LaSc2S4I (P4/mmm)

This crystal was derived from LaSc2S4Br (P4/mmm; itself a randomly generated crystal) by replacing Br by I.

How was it computed?
We optimised the atoms and lattice with plane-wave PBEsol, keeping the symmetry. We then ran the hybrid HSE06 on the result. For comparison we relaxed it with the machine-learned potential PET-MAD-S 1.6.

Computing times, on virtual CPUs of a shared Intel Xeon (Granite Rapids) server
Method | k-points | One run
PBEsol | 6×6×3 | 35 s on 1 CPU
r2SCAN | 6×6×3 | 64 s on 1 CPU
HSE06 | 3×3×2 | 93 s on 2 CPUs
PET-MAD-S 1.6 | n/a | under 1 s on 1 CPU
One run is the wall time to compute the 8-atom cell from scratch, at fixed geometry with those k-points, plus any analysis of its bands, orbitals and charges, which differs between methods.

Spin-orbit coupling is left out of the properties listed below, though the crystal holds I. The formation energy's elemental references include the I2 molecule and the S8 molecule.

Where are the atoms?
data_LaSc2S4I
_symmetry_space_group_name_H-M 'P4/mmm'
_symmetry_Int_Tables_number 123
_cell_length_a 4.776
_cell_length_b 4.776
_cell_length_c 10.434
_cell_angle_alpha 90
_cell_angle_beta 90
_cell_angle_gamma 90
loop_
_atom_site_label
_atom_site_fract_x
_atom_site_fract_y
_atom_site_fract_z
S1 0 0.5 0.3343
Sc1 0 0 0.2678
I1 0 0 0
La1 0.5 0.5 0.5

What is known of its stability?
At 0 K, PBEsol finds a vibration that is very soft or unstable, though r2SCAN in a DFT program finds no imaginary vibration at the zone centre.

What does the calculation predict?
Property | Method and value
Band gap (eV) | PBEsol gives 0.69, HSE06 gives 1.52
Formation energy (eV/atom) | PBEsol gives −1.828, PET-MAD-S 1.6 gives −2.079
Volume per atom (Å³) | PBEsol gives 29.74, PET-MAD-S 1.6 gives 31.01
Bulk modulus (GPa) | PBEsol gives 54, PET-MAD-S 1.6 gives 50
Harmonic-mean electron mass (m_e) | PBEsol gives 0.763
Harmonic-mean hole mass (m_e) | PBEsol gives 0.61

In PBEsol the gap is direct; the valence edge is mainly S p; the conduction edge is mainly Sc d.